Relaxed structures from a DFT study of HF adsorbed on bare RuO2(110)

They can include metastable forms and reference structures, such as a clean host or a free molecule. Learned potentials proposed many of the starting structures, and made any amorphous part.

A slab (FHO72Ru36, net moment 9.3 μB), relaxed in r2SCAN+rVV10 with the first 36 atoms held:
110
Lattice="11.253 0 0 -4.1649 10.4539 0 0 0 26" pbc="T T F"
O 0 0 5
O 8.683 1.742 5
O 6.114 3.484 5
O 3.544 5.227 5
O 0.975 6.969 5
O -1.594 8.711 5
O 2.367 0.725 6.229
Ru 4.341 0.871 6.229
Ru 9.967 0.871 6.229
O 6.316 1.017 6.229
O -0.202 2.467 6.229
Ru 1.772 2.613 6.229
Ru 7.398 2.613 6.229
O 3.747 2.759 6.229
O 8.481 4.21 6.229
Ru -0.797 4.356 6.229
Ru 4.829 4.356 6.229
O 1.177 4.501 6.229
O 5.911 5.952 6.229
Ru 2.26 6.098 6.229
Ru 7.886 6.098 6.229
O -1.392 6.244 6.229
O 3.342 7.694 6.229
Ru -0.31 7.84 6.229
Ru 5.316 7.84 6.229
O 7.29 7.986 6.229
O 0.773 9.436 6.229
Ru -2.879 9.582 6.229
Ru 2.747 9.582 6.229
O 4.721 9.728 6.229
O 0 0 7.457
O 8.683 1.742 7.457
O 6.114 3.484 7.457
O 3.544 5.227 7.457
O 0.975 6.969 7.457
O -1.594 8.711 7.457
O 4.336 0.863 8.103
O 1.771 2.605 8.104
O -0.801 4.354 8.1
O 7.885 6.097 8.102
O 5.316 7.836 8.1
O 2.74 9.578 8.104
Ru 5.61 0.003 9.336
Ru 3.066 1.728 9.336
Ru 0.484 3.482 9.321
Ru 9.17 5.225 9.328
Ru 6.6 6.967 9.328
Ru 4.031 8.707 9.321
O 1.973 0.141 9.392
O 6.702 1.593 9.367
Ru 8.676 1.74 9.412
O -0.601 1.887 9.383
O 4.139 3.33 9.367
Ru 6.111 3.48 9.413
O 8.085 3.63 9.378
O 1.57 5.075 9.371
Ru 3.546 5.219 9.412
O 5.519 5.37 9.378
O -1 6.817 9.38
Ru 0.975 6.963 9.413
O 2.95 7.109 9.383
O 7.678 8.563 9.38
Ru -1.599 8.706 9.426
O 0.376 8.854 9.392
O 5.108 10.306 9.371
Ru 7.083 10.451 9.412
O 4.351 0.884 10.611
O 1.771 2.615 10.553
O -0.799 4.355 10.571
O 7.885 6.096 10.571
O 5.317 7.839 10.571
O 2.749 9.581 10.553
O 8.653 1.738 11.335
O 6.104 3.469 11.338
O 3.552 5.197 11.336
O 0.985 6.931 11.345
O -1.616 8.68 11.345
O 7.05 10.45 11.345
Ru 1.761 2.594 12.397
Ru -0.806 4.346 12.425
Ru 7.878 6.086 12.422
Ru 5.311 7.829 12.425
Ru 2.733 9.565 12.397
O 2.335 0.718 12.522
Ru 4.322 0.841 12.535
O 0.778 9.404 12.522
O 6.296 0.973 12.619
O -0.205 2.479 12.6
O 3.713 2.724 12.619
O 8.483 4.222 12.622
O 1.165 4.459 12.626
O 5.922 5.958 12.622
O -1.409 6.227 12.627
O 3.354 7.696 12.6
Ru -0.286 7.807 12.596
O 7.281 7.964 12.627
Ru -2.919 9.593 12.596
O 4.687 9.701 12.626
Ru 9.931 0.876 12.672
Ru 7.378 2.597 12.67
Ru 4.822 4.33 12.67
Ru 2.278 6.065 12.672
O 11.207 0.023 13.745
O 1.014 6.935 13.745
O 8.661 1.755 13.798
O 6.103 3.469 13.792
O 3.565 5.21 13.798
O -1.564 8.757 13.891
F 4.193 0.652 14.432
H -1.121 9.411 14.46

A slab (FHO72Ru36, net moment 9.3 μB), relaxed in r2SCAN+rVV10 with the first 36 atoms held:
110
Lattice="11.253 0 0 -4.1649 10.4539 0 0 0 26" pbc="T T F"
O 0 0 5
O 8.683 1.742 5
O 6.114 3.484 5
O 3.544 5.227 5
O 0.975 6.969 5
O -1.594 8.711 5
O 2.367 0.725 6.229
Ru 4.341 0.871 6.229
Ru 9.967 0.871 6.229
O 6.316 1.017 6.229
O -0.202 2.467 6.229
Ru 1.772 2.613 6.229
Ru 7.398 2.613 6.229
O 3.747 2.759 6.229
O 8.481 4.21 6.229
Ru -0.797 4.356 6.229
Ru 4.829 4.356 6.229
O 1.177 4.501 6.229
O 5.911 5.952 6.229
Ru 2.26 6.098 6.229
Ru 7.886 6.098 6.229
O -1.392 6.244 6.229
O 3.342 7.694 6.229
Ru -0.31 7.84 6.229
Ru 5.316 7.84 6.229
O 7.29 7.986 6.229
O 0.773 9.436 6.229
Ru -2.879 9.582 6.229
Ru 2.747 9.582 6.229
O 4.721 9.728 6.229
O 0 0 7.457
O 8.683 1.742 7.457
O 6.114 3.484 7.457
O 3.544 5.227 7.457
O 0.975 6.969 7.457
O -1.594 8.711 7.457
O 4.341 0.87 8.102
O 1.773 2.609 8.1
O -0.805 4.351 8.104
O 7.881 6.09 8.103
O 5.315 7.831 8.104
O 2.743 9.581 8.1
Ru 3.056 1.74 9.328
Ru 0.486 3.48 9.321
Ru 9.154 5.23 9.336
Ru 6.61 6.954 9.336
Ru 4.028 8.709 9.321
Ru 1.461 10.452 9.328
O 1.975 0.142 9.378
O 6.709 1.59 9.381
Ru 8.684 1.736 9.413
O -0.594 1.881 9.383
O 4.134 3.336 9.381
Ru 6.11 3.478 9.426
O 8.085 3.627 9.392
O 1.564 5.079 9.372
Ru 3.538 5.224 9.413
O 5.517 5.368 9.392
O -1.007 6.819 9.367
Ru 0.967 6.967 9.412
O 2.943 7.113 9.383
O 7.683 8.557 9.367
Ru -1.598 8.707 9.413
O 0.376 8.856 9.378
O 5.114 10.302 9.371
Ru 7.089 10.445 9.412
O 4.34 0.869 10.571
O 1.772 2.612 10.571
O -0.796 4.354 10.553
O 7.896 6.112 10.611
O 5.314 7.841 10.553
O 2.745 9.582 10.571
O 8.694 1.704 11.345
O 6.092 3.453 11.346
O 3.505 5.222 11.345
O 0.944 6.964 11.335
O -1.606 8.695 11.338
O 7.095 10.423 11.335
Ru 4.333 0.858 12.422
Ru 1.766 2.601 12.425
Ru -0.811 4.337 12.397
Ru 5.304 7.82 12.397
Ru 2.738 9.573 12.425
O 8.486 4.176 12.521
O 5.879 5.944 12.521
Ru 7.865 6.067 12.535
O 2.377 0.73 12.622
O 6.299 0.999 12.628
O -0.191 2.468 12.6
Ru 7.423 2.58 12.596
O 3.737 2.737 12.628
Ru 4.79 4.365 12.596
O 1.142 4.473 12.626
O -1.413 6.199 12.619
O 3.339 7.705 12.6
O 7.257 7.95 12.619
O 0.773 9.448 12.622
O 4.708 9.685 12.626
Ru 9.986 0.837 12.672
Ru 2.222 6.102 12.672
Ru -0.332 7.823 12.67
Ru -2.888 9.556 12.67
O 8.722 1.707 13.745
O 3.498 5.249 13.745
O 0.951 6.981 13.798
O -1.606 8.695 13.792
O -4.145 10.436 13.798
O 6.145 3.53 13.892
F 7.734 5.874 14.431
H 6.587 4.183 14.463

A slab (FHO72Ru36, net moment 9.3 μB), relaxed in r2SCAN+rVV10 with the first 36 atoms held:
110
Lattice="11.253 0 0 -4.1649 10.4539 0 0 0 26" pbc="T T F"
O 0 0 5
O 8.683 1.742 5
O 6.114 3.484 5
O 3.544 5.227 5
O 0.975 6.969 5
O -1.594 8.711 5
O 2.367 0.725 6.229
Ru 4.341 0.871 6.229
Ru 9.967 0.871 6.229
O 6.316 1.017 6.229
O -0.202 2.467 6.229
Ru 1.772 2.613 6.229
Ru 7.398 2.613 6.229
O 3.747 2.759 6.229
O 8.481 4.21 6.229
Ru -0.797 4.356 6.229
Ru 4.829 4.356 6.229
O 1.177 4.501 6.229
O 5.911 5.952 6.229
Ru 2.26 6.098 6.229
Ru 7.886 6.098 6.229
O -1.392 6.244 6.229
O 3.342 7.694 6.229
Ru -0.31 7.84 6.229
Ru 5.316 7.84 6.229
O 7.29 7.986 6.229
O 0.773 9.436 6.229
Ru -2.879 9.582 6.229
Ru 2.747 9.582 6.229
O 4.721 9.728 6.229
O 0 0 7.457
O 8.683 1.742 7.457
O 6.114 3.484 7.457
O 3.544 5.227 7.457
O 0.975 6.969 7.457
O -1.594 8.711 7.457
O 4.346 0.872 8.1
O 1.774 2.622 8.104
O -0.792 4.364 8.103
O 7.894 6.103 8.104
O 5.316 7.844 8.1
O 2.748 9.584 8.102
Ru 5.628 0.002 9.328
Ru 3.061 1.745 9.321
Ru 0.478 3.499 9.336
Ru -2.065 5.224 9.336
Ru 6.602 6.973 9.321
Ru 4.033 8.713 9.328
Ru -0.001 0.008 9.412
O 1.974 0.152 9.371
O 6.712 1.597 9.378
Ru 8.687 1.746 9.413
O -0.594 1.897 9.367
O 4.146 3.34 9.383
Ru 6.122 3.487 9.412
O 8.096 3.634 9.367
O 1.572 5.086 9.392
Ru 3.55 5.229 9.413
O 5.525 5.375 9.371
O -0.996 6.827 9.392
Ru 0.979 6.975 9.426
O 2.955 7.118 9.38
O 7.683 8.572 9.383
Ru -1.595 8.718 9.413
O 0.38 8.864 9.38
O 5.114 10.311 9.378
O 4.343 0.872 10.571
O 1.774 2.612 10.552
O -0.807 4.342 10.611
O 7.884 6.099 10.552
O 5.316 7.842 10.571
O 2.748 9.585 10.571
O -0.006 0.03 11.335
O 8.695 1.758 11.338
O 6.145 3.49 11.335
O 3.584 5.232 11.345
O 0.996 7.001 11.345
O -1.605 8.75 11.345
Ru 4.351 0.881 12.425
Ru 1.785 2.634 12.397
Ru 7.9 6.117 12.397
Ru 5.322 7.852 12.425
Ru 2.755 9.595 12.422
Ru -0.777 4.386 12.535
O 1.21 4.509 12.521
O -1.397 6.277 12.521
O 2.381 0.768 12.626
O 6.315 1.006 12.622
O -0.168 2.503 12.62
O 3.75 2.749 12.6
O 8.502 4.255 12.62
O 5.947 5.98 12.626
Ru 2.3 6.088 12.596
O 3.352 7.717 12.628
Ru -0.334 7.874 12.596
O 7.28 7.986 12.6
O 0.79 9.455 12.628
O 4.711 9.723 12.622
Ru 9.976 0.898 12.67
Ru 7.421 2.631 12.67
Ru 4.867 4.352 12.672
Ru -2.897 9.616 12.672
O 3.591 5.204 13.745
O -1.633 8.746 13.745
O 11.234 0.017 13.798
O 8.695 1.759 13.792
O 6.138 3.472 13.798
O 0.944 6.923 13.89
F -0.646 4.579 14.432
H 0.501 6.271 14.46

A slab (FHO72Ru36, net moment 9.3 μB), relaxed in r2SCAN+rVV10 with the first 36 atoms held:
110
Lattice="11.253 0 0 -4.1649 10.4539 0 0 0 26" pbc="T T F"
O 0 0 5
O 8.683 1.742 5
O 6.114 3.484 5
O 3.544 5.227 5
O 0.975 6.969 5
O -1.594 8.711 5
O 2.367 0.725 6.229
Ru 4.341 0.871 6.229
Ru 9.967 0.871 6.229
O 6.316 1.017 6.229
O -0.202 2.467 6.229
Ru 1.772 2.613 6.229
Ru 7.398 2.613 6.229
O 3.747 2.759 6.229
O 8.481 4.21 6.229
Ru -0.797 4.356 6.229
Ru 4.829 4.356 6.229
O 1.177 4.501 6.229
O 5.911 5.952 6.229
Ru 2.26 6.098 6.229
Ru 7.886 6.098 6.229
O -1.392 6.244 6.229
O 3.342 7.694 6.229
Ru -0.31 7.84 6.229
Ru 5.316 7.84 6.229
O 7.29 7.986 6.229
O 0.773 9.436 6.229
Ru -2.879 9.582 6.229
Ru 2.747 9.582 6.229
O 4.721 9.728 6.229
O 0 0 7.457
O 8.683 1.742 7.457
O 6.114 3.484 7.457
O 3.544 5.227 7.457
O 0.975 6.969 7.457
O -1.594 8.711 7.457
O 4.342 0.871 8.102
O 1.776 2.614 8.1
O -0.796 4.364 8.104
O 7.891 6.105 8.103
O 5.323 7.844 8.104
O 2.746 9.586 8.1
Ru 5.627 0.001 9.328
Ru 3.058 1.743 9.328
Ru 0.49 3.486 9.321
Ru 9.161 5.24 9.336
Ru 6.617 6.965 9.336
Ru 4.032 8.714 9.321
Ru -0.001 0.005 9.412
O 1.974 0.151 9.381
O 6.708 1.598 9.378
Ru 8.682 1.749 9.412
O -0.596 1.893 9.372
O 4.142 3.338 9.377
Ru 6.116 3.487 9.413
O 8.088 3.638 9.367
O 1.576 5.081 9.383
Ru 3.552 5.228 9.412
O 5.526 5.375 9.367
O -0.998 6.827 9.392
Ru 0.98 6.97 9.413
O 2.954 7.116 9.372
O 7.687 8.568 9.392
Ru -1.592 8.716 9.426
O 0.384 8.859 9.381
O 5.112 10.313 9.383
O 4.343 0.872 10.571
O 1.773 2.612 10.571
O -0.796 4.353 10.553
O 7.876 6.083 10.611
O 5.314 7.84 10.553
O 2.746 9.583 10.571
O -0.012 0.035 11.345
O 8.675 1.77 11.335
O 6.123 3.498 11.338
O 3.573 5.229 11.336
O 1.012 6.971 11.345
O -1.575 8.741 11.345
Ru 4.349 0.881 12.422
Ru 1.78 2.621 12.425
Ru -0.787 4.373 12.397
Ru 5.329 7.856 12.397
Ru 2.751 9.592 12.425
Ru 7.905 6.126 12.535
O -1.361 6.249 12.522
O 7.284 8.017 12.522
O 2.383 0.74 12.627
O 6.305 1.009 12.622
O -0.191 2.508 12.625
O 3.744 2.745 12.622
O 8.514 4.243 12.619
O 1.179 4.488 12.6
O 5.931 5.995 12.619
O 3.375 7.72 12.625
Ru -0.272 7.828 12.596
O 0.781 9.457 12.627
Ru -2.905 9.614 12.595
O 4.708 9.725 12.6
Ru 9.949 0.902 12.672
Ru 7.405 2.637 12.67
Ru 4.849 4.37 12.67
Ru 2.296 6.091 12.672
O 11.213 0.032 13.745
O 1.019 6.944 13.745
O 8.662 1.757 13.798
O 6.124 3.498 13.793
O 3.566 5.212 13.798
O -1.627 8.665 13.891
F 8.033 6.315 14.433
H -2.071 8.009 14.458

A slab (FHO72Ru36, net moment 4.3 μB), relaxed in rev-vdW-DF2 with the first 36 atoms held:
110
Lattice="11.316 0 0 -4.1882 10.5124 0 0 0 26.1456" pbc="T T F"
O 0 0 5.028
O 8.732 1.752 5.028
O 6.148 3.503 5.028
O 3.564 5.256 5.028
O 0.981 7.008 5.028
O -1.603 8.76 5.028
O 2.38 0.729 6.264
Ru 4.365 0.876 6.264
Ru 10.023 0.876 6.264
O 6.351 1.023 6.264
O -0.203 2.481 6.264
Ru 1.782 2.628 6.264
Ru 7.439 2.628 6.264
O 3.768 2.775 6.264
O 8.528 4.234 6.264
Ru -0.802 4.38 6.264
Ru 4.856 4.38 6.264
O 1.184 4.526 6.264
O 5.944 5.985 6.264
Ru 2.273 6.132 6.264
Ru 7.93 6.132 6.264
O -1.4 6.279 6.264
O 3.361 7.737 6.264
Ru -0.312 7.884 6.264
Ru 5.346 7.884 6.264
O 7.331 8.031 6.264
O 0.777 9.489 6.264
Ru -2.895 9.636 6.264
Ru 2.762 9.636 6.264
O 4.747 9.783 6.264
O 0 0 7.499
O 8.732 1.752 7.499
O 6.148 3.503 7.499
O 3.564 5.256 7.499
O 0.981 7.008 7.499
O -1.603 8.76 7.499
O 4.369 0.879 8.159
O 1.786 2.633 8.159
O -0.799 4.385 8.162
O 7.934 6.138 8.161
O 5.349 7.888 8.162
O 2.765 9.642 8.159
Ru 5.661 0.003 9.377
O 1.985 0.144 9.425
O 6.754 1.617 9.434
Ru 3.076 1.756 9.377
O -0.6 1.894 9.422
O 4.171 3.368 9.434
Ru 0.493 3.506 9.373
O 8.129 3.648 9.423
O 1.585 5.122 9.436
Ru 9.212 5.267 9.384
O 5.549 5.397 9.423
O -1 6.873 9.436
Ru 6.652 7.003 9.384
O 2.962 7.152 9.422
O 7.736 8.622 9.436
Ru -1.6 8.765 9.45
Ru 4.055 8.764 9.373
O 0.379 8.905 9.425
O 5.152 10.377 9.436
Ru 0.005 0.003 9.457
Ru 8.735 1.757 9.45
Ru 6.15 3.507 9.459
Ru 3.568 5.26 9.45
Ru 0.982 7.014 9.457
O 4.37 0.881 10.606
O 1.784 2.625 10.609
O -0.804 4.382 10.591
O 7.92 6.117 10.643
O 5.349 7.883 10.591
O 2.759 9.636 10.609
O 0.001 0.037 11.395
O 8.739 1.775 11.382
O 6.159 3.519 11.388
O 3.584 5.27 11.382
O 1.015 7.022 11.395
O -1.589 8.782 11.384
Ru 4.379 0.894 12.479
Ru 1.795 2.635 12.49
Ru -0.792 4.402 12.463
O -1.387 6.279 12.548
Ru 5.363 7.901 12.463
O 7.327 8.043 12.548
Ru 2.764 9.65 12.49
O 2.414 0.75 12.646
O 6.349 1.013 12.63
O -0.179 2.526 12.643
O 3.76 2.769 12.63
O 8.568 4.275 12.633
O 1.177 4.512 12.617
O 5.969 6.037 12.633
Ru 7.949 6.16 12.575
O 3.393 7.776 12.643
O 0.784 9.528 12.646
O 4.736 9.771 12.617
Ru 10.018 0.901 12.696
Ru 7.466 2.647 12.698
Ru 4.865 4.411 12.698
Ru 2.298 6.136 12.696
Ru -0.303 7.889 12.664
Ru -2.894 9.647 12.664
O 0.005 0.014 13.732
O 6.158 3.518 13.746
O 0.992 7.018 13.732
O 8.733 1.748 13.822
O 3.561 5.255 13.823
O -1.638 8.71 14.021
F 8.094 6.374 14.503
H -2.12 7.998 14.51

A slab (FHO72Ru36, net moment 7 μB), relaxed in vdW-DF2 with the first 36 atoms held:
110
Lattice="11.6063 0 0 -4.2956 10.7821 0 0 0 26.8164" pbc="T T F"
O 0 0 5.157
O 8.956 1.797 5.157
O 6.306 3.593 5.157
O 3.655 5.391 5.157
O 1.006 7.188 5.157
O -1.644 8.985 5.157
O 2.441 0.748 6.425
Ru 4.477 0.898 6.425
Ru 10.28 0.898 6.425
O 6.514 1.049 6.425
O -0.208 2.545 6.425
Ru 1.828 2.695 6.425
Ru 7.63 2.695 6.425
O 3.865 2.846 6.425
O 8.747 4.342 6.425
Ru -0.822 4.493 6.425
Ru 4.981 4.493 6.425
O 1.214 4.642 6.425
O 6.097 6.139 6.425
Ru 2.331 6.29 6.425
Ru 8.134 6.29 6.425
O -1.436 6.44 6.425
O 3.447 7.936 6.425
Ru -0.32 8.086 6.425
Ru 5.483 8.086 6.425
O 7.519 8.237 6.425
O 0.797 9.732 6.425
Ru -2.969 9.883 6.425
Ru 2.833 9.883 6.425
O 4.869 10.034 6.425
O 0 0 7.691
O 8.956 1.797 7.691
O 6.306 3.593 7.691
O 3.655 5.391 7.691
O 1.006 7.188 7.691
O -1.644 8.985 7.691
O 4.479 0.899 8.37
O 1.83 2.696 8.368
O -0.819 4.497 8.372
O 8.137 6.295 8.374
O 5.487 8.091 8.372
O 2.834 9.886 8.368
Ru 5.805 0 9.623
Ru 3.153 1.798 9.623
Ru 0.504 3.595 9.616
Ru 9.447 5.403 9.632
Ru 6.824 7.182 9.632
Ru 4.159 8.987 9.616
Ru 0 0.004 9.696
O 2.035 0.148 9.673
O 6.923 1.653 9.673
Ru 8.956 1.802 9.697
O -0.617 1.946 9.664
O 4.274 3.449 9.673
Ru 6.307 3.595 9.698
O 8.338 3.745 9.666
O 1.626 5.246 9.674
Ru 3.66 5.392 9.697
O 5.694 5.538 9.666
O -1.029 7.046 9.683
Ru 1.009 7.189 9.696
O 3.042 7.335 9.664
O 7.932 8.839 9.683
Ru -1.642 8.988 9.708
O 0.39 9.133 9.674
O 5.278 10.64 9.674
O 4.479 0.899 10.89
O 1.828 2.692 10.891
O -0.824 4.493 10.874
O 8.125 6.276 10.929
O 5.484 8.085 10.874
O 2.83 9.882 10.891
O -0.01 0.033 11.676
O 8.957 1.815 11.672
O 6.312 3.603 11.674
O 3.672 5.398 11.672
O 1.04 7.19 11.676
O -1.633 9.003 11.693
Ru 4.482 0.904 12.806
Ru 1.835 2.699 12.815
Ru -0.816 4.509 12.787
Ru 5.496 8.099 12.787
Ru 2.834 9.891 12.815
Ru 8.151 6.314 12.916
O -1.415 6.437 12.891
O 7.509 8.255 12.891
O 2.461 0.762 12.974
Ru 10.27 0.92 13.034
O 6.501 1.031 12.974
O -0.189 2.586 12.978
Ru 7.639 2.716 13.032
O 3.853 2.827 12.974
O 8.784 4.38 12.97
Ru 4.997 4.508 13.032
O 1.203 4.622 12.958
O 6.12 6.187 12.97
Ru 2.355 6.286 13.034
O 3.478 7.97 12.978
Ru -0.289 8.071 12.986
O 0.803 9.756 12.974
Ru -2.996 9.907 12.986
O 4.854 10.016 12.958
O 11.593 0.024 14.11
O 6.312 3.603 14.143
O 1.032 7.184 14.11
O 8.949 1.798 14.157
O 3.66 5.384 14.157
O -1.664 8.957 14.341
F 8.284 6.511 14.872
H -2.113 8.295 14.907

A slab (FHO72Ru36, net moment 6 μB), relaxed in RPBE with the first 36 atoms held:
110
Lattice="11.4398 0 0 -4.234 10.6274 0 0 0 26.4316" pbc="T T F"
O 0 0 5.083
O 8.827 1.771 5.083
O 6.216 3.542 5.083
O 3.603 5.314 5.083
O 0.991 7.085 5.083
O -1.621 8.856 5.083
O 2.406 0.737 6.332
Ru 4.413 0.885 6.332
Ru 10.133 0.885 6.332
O 6.421 1.034 6.332
O -0.205 2.508 6.332
Ru 1.801 2.656 6.332
Ru 7.521 2.656 6.332
O 3.809 2.805 6.332
O 8.622 4.28 6.332
Ru -0.81 4.428 6.332
Ru 4.909 4.428 6.332
O 1.196 4.576 6.332
O 6.009 6.051 6.332
Ru 2.297 6.199 6.332
Ru 8.017 6.199 6.332
O -1.415 6.348 6.332
O 3.398 7.822 6.332
Ru -0.315 7.97 6.332
Ru 5.404 7.97 6.332
O 7.411 8.119 6.332
O 0.786 9.593 6.332
Ru -2.927 9.741 6.332
Ru 2.793 9.741 6.332
O 4.799 9.889 6.332
O 0 0 7.581
O 8.827 1.771 7.581
O 6.216 3.542 7.581
O 3.603 5.314 7.581
O 0.991 7.085 7.581
O -1.621 8.856 7.581
O 4.414 0.885 8.247
O 1.803 2.658 8.246
O 2.793 9.743 8.246
O -0.81 4.431 8.251
O 8.019 6.202 8.252
O 5.407 7.972 8.251
Ru 5.721 -0.001 9.48
O 2.004 0.141 9.537
O 6.826 1.631 9.537
Ru 3.107 1.772 9.48
O -0.61 1.911 9.532
O 4.214 3.402 9.537
Ru 0.495 3.543 9.476
O 8.215 3.685 9.534
O 1.602 5.175 9.539
Ru 9.309 5.324 9.492
O 5.608 5.453 9.534
O -1.013 6.947 9.544
Ru 6.726 7.076 9.492
O 2.993 7.226 9.532
O 7.82 8.714 9.543
Ru 4.099 8.856 9.476
O 0.381 8.998 9.537
O 5.206 10.488 9.538
Ru 0.002 0 9.565
Ru 8.828 1.773 9.562
Ru 6.216 3.542 9.566
Ru 3.605 5.314 9.562
Ru 0.991 7.086 9.566
Ru -1.62 8.858 9.566
O 4.415 0.886 10.727
O 1.801 2.652 10.73
O -0.815 4.429 10.715
O 5.407 7.967 10.715
O 2.788 9.739 10.73
O 8.009 6.188 10.773
O 11.429 0.023 11.524
O 8.83 1.78 11.514
O 6.218 3.546 11.517
O 3.611 5.319 11.514
O 1.017 7.083 11.524
O -1.614 8.866 11.523
Ru 4.416 0.889 12.613
Ru 1.806 2.653 12.624
Ru -0.809 4.438 12.6
Ru 5.414 7.975 12.6
Ru 2.788 9.744 12.624
Ru 8.029 6.216 12.736
O -1.408 6.334 12.721
O 7.397 8.121 12.721
O 2.43 0.75 12.79
O 6.405 1.008 12.791
O -0.186 2.546 12.796
O 3.792 2.78 12.791
O 8.656 4.312 12.783
O 1.179 4.546 12.782
O 6.028 6.094 12.783
O 3.426 7.854 12.796
Ru -0.304 7.959 12.816
O 0.788 9.62 12.79
Ru -2.942 9.748 12.816
O 4.778 9.862 12.782
Ru 10.121 0.898 12.853
Ru 7.53 2.67 12.851
Ru 4.918 4.44 12.851
Ru 2.313 6.192 12.853
O -0.004 0.014 13.898
O 6.218 3.546 13.931
O 1.005 7.086 13.898
O 8.823 1.764 13.964
O 3.598 5.307 13.965
O -1.638 8.832 14.191
F 8.136 6.374 14.68
H -2.106 8.141 14.707
